Relaxed point defects in GeNaLa3S3 (I4132)

Each is one defect in a periodic cell, named by the atoms that it adds and removes. Nearby atoms may have rearranged, and its site needn't be the most stable one. Unless it was free, the lattice is the bulk crystal's, which may come from another functional.

La in place of one S atom (Ge8La25Na8S23, charge +4, atomic moments summing to 0.3 μB), loosely relaxed in r2SCAN:
64
Lattice="0 0 -12.0401 0 12.0401 0 12.0401 0 0" pbc="T T T"
Ge 1.527 1.544 -10.563
S 7.549 1.523 -10.561
Ge 10.576 4.515 -10.564
S 7.541 7.464 -10.56
S 4.485 10.543 -10.554
La 10.52 1.444 -10.514
La 1.597 4.544 -10.472
S 4.581 4.457 -10.462
S 1.462 7.525 -10.488
La 10.514 7.558 -10.542
La 1.515 10.535 -10.515
Na 7.546 10.518 -10.507
S 10.597 10.52 -10.502
La 4.586 1.456 -10.436
La 7.566 4.481 -10.392
Na 4.505 7.522 -10.441
S 1.467 4.502 -7.66
Na 4.542 4.496 -7.565
La 1.544 7.49 -7.562
La 7.505 7.544 -7.597
La 4.568 10.56 -7.58
La 1.526 1.477 -7.543
S 4.483 1.477 -7.483
Na 7.549 1.476 -7.501
S 10.606 1.527 -7.532
La 10.493 4.488 -7.536
S 7.546 4.552 -7.47
Ge 10.539 7.518 -7.512
S 4.526 7.561 -7.524
Ge 1.514 10.517 -7.505
S 7.531 10.493 -7.471
La 10.496 10.589 -7.526
Na 0.915 3.903 -5.182
La 4.609 7.618 -4.659
Na 10.453 1.422 -4.497
S 1.537 1.459 -4.485
La 4.518 1.554 -4.521
La 7.556 4.473 -4.543
S 10.495 4.556 -4.467
Ge 7.529 7.51 -4.471
S 1.481 7.552 -4.543
La 10.544 7.553 -4.504
S 10.527 10.485 -4.532
La 1.458 10.579 -4.486
Ge 4.503 10.57 -4.498
La 7.567 10.602 -4.521
S 7.469 1.516 -4.448
S 4.427 4.575 -4.321
La 2.303 5.574 -2.873
S 4.106 7.314 -1.64
La 1.465 1.432 -1.506
La 7.605 1.38 -1.471
Ge 4.497 1.507 -1.483
S 10.539 1.536 -1.468
Ge 7.646 4.487 -1.464
La 10.546 4.455 -1.505
S 10.534 7.43 -1.514
La 7.607 7.571 -1.461
La 4.494 10.485 -1.474
S 7.447 10.497 -1.523
Na 10.496 10.588 -1.496
S 1.53 10.678 -1.491
La 4.872 4.43 -1.25
Na 1.151 8.115 -1.108

La in place of one Ge atom (Ge7La25Na8S24, charge +1, atomic moments summing to 0.7 μB), loosely relaxed in r2SCAN:
64
Lattice="0 0 -12.0401 0 12.0401 0 12.0401 0 0" pbc="T T T"
La 10.132 1.277 -10.748
La 1.689 4.823 -10.722
S 7.351 1.5 -10.558
S 4.597 4.534 -10.574
S 7.587 7.464 -10.56
La 10.534 7.504 -10.598
Na 4.595 7.555 -10.556
S 1.515 7.653 -10.579
La 1.46 10.522 -10.555
Ge 10.629 4.375 -10.546
La 7.517 4.5 -10.533
Na 7.457 10.444 -10.547
S 10.516 10.433 -10.543
S 4.4 10.637 -10.513
La 4.483 1.579 -10.435
La 0.659 2.297 -9.761
S 10.718 1.488 -7.716
S 1.468 4.416 -7.717
La 7.504 7.513 -7.576
Ge 10.579 7.503 -7.57
Ge 1.53 10.567 -7.552
La 10.534 10.569 -7.551
S 4.554 1.459 -7.464
Na 7.488 1.485 -7.494
Na 4.547 4.495 -7.533
S 7.578 4.526 -7.546
La 10.509 4.488 -7.472
La 1.551 7.465 -7.545
S 4.529 7.547 -7.515
La 4.576 10.521 -7.538
S 7.551 10.489 -7.516
La 1.683 1.463 -7.048
La 7.534 4.47 -4.563
S 1.513 7.549 -4.594
S 10.543 10.474 -4.582
La 4.557 1.515 -4.452
S 7.502 1.485 -4.499
Na 10.487 1.459 -4.464
S 4.549 4.496 -4.501
S 10.522 4.516 -4.536
La 4.504 7.482 -4.532
Ge 7.537 7.508 -4.543
La 10.569 7.499 -4.509
Ge 4.496 10.531 -4.502
La 7.572 10.545 -4.529
Na 1.527 4.584 -4.445
La 1.49 10.469 -4.418
S 1.526 1.46 -4.294
S 10.468 1.472 -1.587
S 1.535 4.524 -1.587
La 10.583 4.454 -1.563
S 4.563 7.532 -1.551
Na 1.513 7.554 -1.57
La 7.489 1.462 -1.533
Ge 7.542 4.494 -1.525
La 4.506 4.564 -1.519
S 10.517 7.439 -1.534
La 7.539 7.544 -1.502
S 7.471 10.523 -1.543
Na 10.514 10.486 -1.545
S 1.513 10.615 -1.474
Ge 4.45 1.505 -1.42
La 1.407 1.556 -1.397
La 4.503 10.506 -1.436

La in place of one Ge atom (Ge7La25Na8S24, charge +3, atomic moments summing to 0.8 μB), loosely relaxed in r2SCAN:
64
Lattice="0 0 -12.0401 0 12.0401 0 12.0401 0 0" pbc="T T T"
La 10.038 1.281 -10.728
La 1.689 4.873 -10.733
Ge 10.674 4.348 -10.569
S 4.573 4.514 -10.585
S 7.599 7.454 -10.555
La 10.526 7.538 -10.603
S 1.528 7.637 -10.567
La 1.484 10.48 -10.579
S 7.321 1.512 -10.547
La 7.471 4.523 -10.526
Na 4.604 7.579 -10.549
Na 7.426 10.42 -10.549
S 10.561 10.468 -10.545
S 4.411 10.638 -10.521
La 4.481 1.564 -10.425
La 0.632 2.3 -9.722
S 10.733 1.473 -7.737
S 1.47 4.41 -7.744
S 7.598 4.533 -7.552
La 7.507 7.523 -7.564
Ge 10.59 7.489 -7.595
Ge 1.528 10.627 -7.593
S 4.558 1.468 -7.459
Na 7.46 1.491 -7.48
Na 4.562 4.495 -7.527
La 10.504 4.483 -7.459
La 1.556 7.476 -7.528
S 4.523 7.556 -7.513
La 4.594 10.527 -7.541
S 7.56 10.496 -7.519
La 10.527 10.558 -7.54
La 1.705 1.485 -7.01
La 7.527 4.47 -4.57
S 1.52 7.544 -4.602
S 10.551 10.466 -4.59
La 4.573 1.518 -4.463
S 7.509 1.478 -4.488
S 4.561 4.497 -4.494
S 10.537 4.506 -4.54
La 4.514 7.484 -4.529
Ge 7.545 7.496 -4.539
La 10.567 7.504 -4.507
Ge 4.493 10.538 -4.509
La 7.577 10.535 -4.532
Na 10.481 1.453 -4.433
Na 1.529 4.579 -4.438
La 1.485 10.456 -4.417
S 1.537 1.447 -4.282
La 7.469 1.454 -1.559
S 1.532 4.515 -1.552
La 10.574 4.459 -1.594
S 4.557 7.521 -1.55
Na 1.509 7.555 -1.588
Na 10.51 10.49 -1.555
La 1.417 1.543 -1.452
S 10.464 1.47 -1.53
Ge 7.56 4.482 -1.492
La 4.513 4.558 -1.538
S 10.515 7.43 -1.531
La 7.535 7.55 -1.511
S 7.468 10.527 -1.541
S 1.509 10.632 -1.481
Ge 4.423 1.504 -1.41
La 4.506 10.482 -1.445

La in place of one Ge atom (Ge7La25Na8S24, charge +5), loosely relaxed in r2SCAN:
64
Lattice="0 0 -12.0401 0 12.0401 0 12.0401 0 0" pbc="T T T"
La 10.103 1.218 -10.759
La 1.753 5.085 -10.782
S 7.38 1.505 -10.562
Ge 10.789 4.265 -10.582
S 4.543 4.433 -10.552
S 7.594 7.443 -10.553
La 10.489 7.569 -10.613
S 1.488 7.736 -10.565
Na 7.401 10.401 -10.558
S 10.598 10.449 -10.556
La 1.502 10.526 -10.647
La 7.485 4.534 -10.519
Na 4.651 7.61 -10.511
S 4.423 10.632 -10.514
La 4.631 1.493 -10.389
La 0.601 2.26 -9.65
S 1.577 4.386 -7.862
S 10.743 1.493 -7.728
Ge 1.528 10.713 -7.65
S 7.647 4.523 -7.564
La 7.499 7.509 -7.569
Ge 10.603 7.488 -7.606
Na 7.475 1.495 -7.458
Na 4.594 4.512 -7.504
La 10.552 4.498 -7.458
La 1.569 7.519 -7.527
S 4.519 7.576 -7.506
La 4.599 10.539 -7.539
S 7.562 10.496 -7.519
La 10.517 10.574 -7.55
S 4.511 1.501 -7.436
La 1.692 1.514 -6.911
La 7.525 4.471 -4.581
S 10.551 4.493 -4.554
S 1.512 7.549 -4.625
S 10.549 10.455 -4.617
S 7.475 1.485 -4.477
Na 10.449 1.456 -4.466
S 4.555 4.475 -4.474
La 4.502 7.467 -4.529
Ge 7.537 7.497 -4.538
La 10.564 7.501 -4.489
Ge 4.483 10.539 -4.509
La 7.578 10.542 -4.52
La 4.589 1.501 -4.431
Na 1.534 4.599 -4.388
La 1.474 10.457 -4.418
S 1.497 1.443 -4.261
La 7.467 1.431 -1.566
S 10.404 1.462 -1.566
La 10.551 4.458 -1.619
Na 1.477 7.573 -1.648
Na 10.494 10.475 -1.58
La 1.325 1.508 -1.506
S 1.511 4.491 -1.497
La 4.501 4.547 -1.539
Ge 7.543 4.458 -1.478
S 10.506 7.4 -1.52
S 4.528 7.506 -1.521
La 7.527 7.539 -1.505
S 7.445 10.513 -1.537
S 1.484 10.607 -1.511
La 4.493 10.467 -1.447
Ge 4.313 1.501 -1.312

La in place of one Ge atom (Ge7La25Na8S24, charge -1), loosely relaxed in r2SCAN:
64
Lattice="0 0 -12.0401 0 12.0401 0 12.0401 0 0" pbc="T T T"
La 10.334 1.372 -10.71
La 1.492 10.284 -10.74
Ge 10.511 4.407 -10.556
S 1.51 7.41 -10.584
S 7.568 7.442 -10.562
La 10.561 7.449 -10.612
Na 4.539 7.491 -10.558
S 10.511 10.418 -10.583
S 4.444 10.516 -10.576
Na 7.471 10.465 -10.572
S 7.396 1.472 -10.548
La 1.522 4.387 -10.459
S 4.517 4.506 -10.539
La 7.469 4.453 -10.512
La 4.293 1.504 -10.415
La 1.247 1.479 -9.891
S 10.791 1.518 -7.731
Ge 1.541 10.75 -7.711
La 7.534 7.542 -7.591
Ge 10.58 7.54 -7.586
La 1.566 7.577 -7.599
La 4.589 10.63 -7.599
La 10.564 10.613 -7.629
Na 7.511 1.525 -7.547
La 10.591 4.456 -7.523
Na 4.599 4.598 -7.527
S 7.612 4.564 -7.527
S 4.55 7.63 -7.517
S 7.569 10.516 -7.53
S 4.681 1.557 -7.415
S 1.543 4.692 -7.422
La 1.807 1.824 -7.125
La 7.52 4.491 -4.551
La 4.499 7.524 -4.554
S 1.522 7.637 -4.606
S 10.544 10.518 -4.626
La 1.479 10.601 -4.556
Ge 4.505 10.57 -4.557
La 7.568 10.594 -4.556
S 7.512 1.519 -4.475
Na 10.526 1.501 -4.475
S 4.54 4.544 -4.459
S 10.505 4.558 -4.541
Ge 7.544 7.543 -4.544
La 10.588 7.538 -4.542
La 4.53 1.565 -4.444
Na 1.506 4.628 -4.426
S 1.507 1.508 -4.332
S 10.44 1.502 -1.592
La 10.554 4.454 -1.556
Na 1.485 7.451 -1.581
S 4.546 7.526 -1.576
S 10.498 7.452 -1.56
S 1.518 10.515 -1.604
S 7.474 10.511 -1.582
Na 10.525 10.512 -1.561
La 7.468 1.457 -1.482
S 1.487 4.465 -1.454
Ge 7.503 4.493 -1.512
La 4.448 4.554 -1.45
La 7.525 7.53 -1.494
La 4.495 10.51 -1.498
La 1.412 1.508 -1.405
Ge 4.437 1.499 -1.437

La in place of one Ge atom (Ge7La25Na8S24, charge +2, atomic moments summing to 0.3 μB), loosely relaxed in r2SCAN:
64
Lattice="0 0 -12.0401 0 12.0401 0 12.0401 0 0" pbc="T T T"
La 10.115 1.295 -10.734
La 1.678 4.822 -10.725
S 7.356 1.496 -10.553
Ge 10.642 4.385 -10.553
S 4.589 4.523 -10.583
S 7.591 7.457 -10.556
La 10.534 7.527 -10.595
S 1.528 7.639 -10.575
Na 4.598 7.559 -10.556
La 1.457 10.5 -10.559
S 10.523 10.452 -10.553
La 7.498 4.504 -10.533
Na 7.452 10.441 -10.548
S 4.395 10.643 -10.518
La 4.504 1.573 -10.432
La 0.619 2.315 -9.704
S 10.697 1.481 -7.701
S 1.48 4.409 -7.736
La 7.499 7.52 -7.571
Ge 10.575 7.497 -7.574
Ge 1.526 10.59 -7.566
La 10.529 10.563 -7.55
S 4.551 1.462 -7.464
Na 7.487 1.485 -7.493
Na 4.552 4.494 -7.535
S 7.588 4.528 -7.547
La 10.504 4.484 -7.462
La 1.548 7.466 -7.548
S 4.519 7.549 -7.512
La 4.582 10.518 -7.54
S 7.552 10.491 -7.518
La 1.69 1.47 -7.026
La 7.526 4.467 -4.565
S 1.516 7.54 -4.604
S 10.547 10.469 -4.588
La 4.569 1.513 -4.457
S 7.51 1.476 -4.49
Na 10.488 1.453 -4.458
S 4.556 4.494 -4.501
S 10.529 4.513 -4.539
La 4.509 7.482 -4.533
Ge 7.541 7.496 -4.538
La 10.567 7.504 -4.505
Ge 4.494 10.533 -4.506
La 7.572 10.536 -4.534
Na 1.53 4.584 -4.442
La 1.485 10.458 -4.416
S 1.533 1.439 -4.292
S 10.476 1.478 -1.561
S 1.532 4.527 -1.581
La 10.581 4.459 -1.578
S 4.558 7.528 -1.554
Na 1.515 7.556 -1.577
La 7.492 1.462 -1.541
Ge 7.55 4.493 -1.514
La 4.51 4.56 -1.524
S 10.514 7.439 -1.531
La 7.538 7.551 -1.506
S 7.468 10.529 -1.545
Na 10.511 10.485 -1.55
S 1.508 10.631 -1.472
Ge 4.44 1.507 -1.423
La 1.423 1.562 -1.445
La 4.506 10.496 -1.437

La in place of one Ge atom (Ge7La25Na8S24, charge +4, atomic moments summing to 0.3 μB), loosely relaxed in r2SCAN:
64
Lattice="0 0 -12.0401 0 12.0401 0 12.0401 0 0" pbc="T T T"
La 9.978 1.268 -10.73
La 1.717 4.948 -10.74
S 7.292 1.53 -10.556
Ge 10.729 4.297 -10.564
S 4.558 4.501 -10.58
S 7.6 7.457 -10.552
La 10.507 7.558 -10.61
S 1.518 7.665 -10.555
Na 7.412 10.408 -10.557
La 1.52 10.485 -10.624
La 7.46 4.537 -10.518
Na 4.624 7.59 -10.544
S 10.606 10.492 -10.549
S 4.422 10.627 -10.527
La 4.473 1.542 -10.408
La 0.576 2.209 -9.655
S 1.48 4.394 -7.798
S 10.701 1.471 -7.707
S 7.607 4.537 -7.555
La 7.505 7.522 -7.564
Ge 10.599 7.488 -7.609
Ge 1.525 10.682 -7.636
Na 7.464 1.498 -7.465
Na 4.569 4.498 -7.521
La 1.562 7.497 -7.519
S 4.52 7.567 -7.516
La 4.609 10.54 -7.548
S 7.566 10.496 -7.526
La 10.52 10.568 -7.539
S 4.565 1.476 -7.449
La 10.504 4.493 -7.449
La 1.722 1.505 -6.976
La 7.538 4.474 -4.58
S 1.514 7.551 -4.611
S 10.561 10.455 -4.601
La 4.578 1.512 -4.458
S 7.505 1.484 -4.483
S 4.567 4.492 -4.487
S 10.553 4.499 -4.539
La 4.508 7.478 -4.532
Ge 7.542 7.5 -4.536
La 10.562 7.499 -4.501
Ge 4.493 10.534 -4.519
La 7.586 10.543 -4.534
Na 10.462 1.448 -4.433
Na 1.536 4.585 -4.416
La 1.49 10.464 -4.419
S 1.547 1.446 -4.277
La 7.462 1.444 -1.56
La 10.57 4.457 -1.601
Na 1.505 7.556 -1.618
Na 10.506 10.494 -1.568
La 1.401 1.511 -1.49
S 10.452 1.467 -1.525
S 1.529 4.489 -1.505
Ge 7.567 4.473 -1.477
La 4.515 4.553 -1.542
S 10.521 7.421 -1.528
S 4.553 7.516 -1.546
La 7.536 7.545 -1.506
La 4.511 10.48 -1.453
S 7.468 10.52 -1.543
S 1.503 10.614 -1.496
Ge 4.407 1.505 -1.398

La in place of one Na atom (Ge8La25Na7S24, charge +2), loosely relaxed in r2SCAN:
64
Lattice="0 0 -12.0401 0 12.0401 0 12.0401 0 0" pbc="T T T"
S 7.523 1.533 -10.578
S 4.509 4.478 -10.581
Ge 10.528 4.509 -10.557
S 10.564 10.529 -10.597
S 4.497 10.564 -10.551
Ge 1.492 1.494 -10.546
La 4.549 1.516 -10.499
La 10.501 1.509 -10.474
La 1.542 4.549 -10.536
La 7.479 4.511 -10.497
S 1.459 7.525 -10.507
Na 4.513 7.517 -10.527
S 7.565 7.492 -10.537
La 10.533 7.511 -10.522
La 1.571 10.505 -10.537
Na 7.495 10.529 -10.51
S 1.456 4.514 -7.572
La 7.484 7.524 -7.563
La 4.56 10.532 -7.572
La 1.509 1.546 -7.493
S 4.47 1.458 -7.531
Na 7.513 1.518 -7.521
S 10.559 1.491 -7.546
Na 4.512 4.514 -7.529
La 10.532 4.469 -7.48
S 7.568 4.561 -7.526
La 1.546 7.485 -7.524
Ge 10.538 7.547 -7.521
S 4.516 7.567 -7.49
Ge 1.48 10.534 -7.54
S 7.536 10.514 -7.517
La 10.508 10.56 -7.521
La 4.514 1.551 -4.561
La 7.516 4.478 -4.559
La 7.519 10.567 -4.592
S 1.531 1.459 -4.514
S 7.488 1.502 -4.474
Na 10.556 1.538 -4.547
Na 1.514 4.513 -4.529
S 4.554 4.521 -4.472
S 10.507 4.53 -4.502
La 4.477 7.488 -4.529
Ge 7.534 7.535 -4.504
La 10.566 7.459 -4.524
S 1.502 7.562 -4.548
La 1.52 10.528 -4.537
Ge 4.519 10.541 -4.496
S 10.539 10.504 -4.457
S 10.523 1.447 -1.482
Ge 4.503 1.483 -1.513
La 7.504 1.524 -1.505
La 1.502 1.58 -1.535
S 1.49 4.51 -1.485
Ge 7.547 4.528 -1.505
La 10.559 4.51 -1.531
La 4.466 4.558 -1.505
Na 1.535 7.493 -1.516
S 4.526 7.537 -1.536
La 7.452 7.525 -1.473
S 10.499 7.588 -1.503
La 4.514 10.507 -1.479
S 7.585 10.547 -1.542
La 10.535 10.536 -1.504
S 1.444 10.575 -1.521
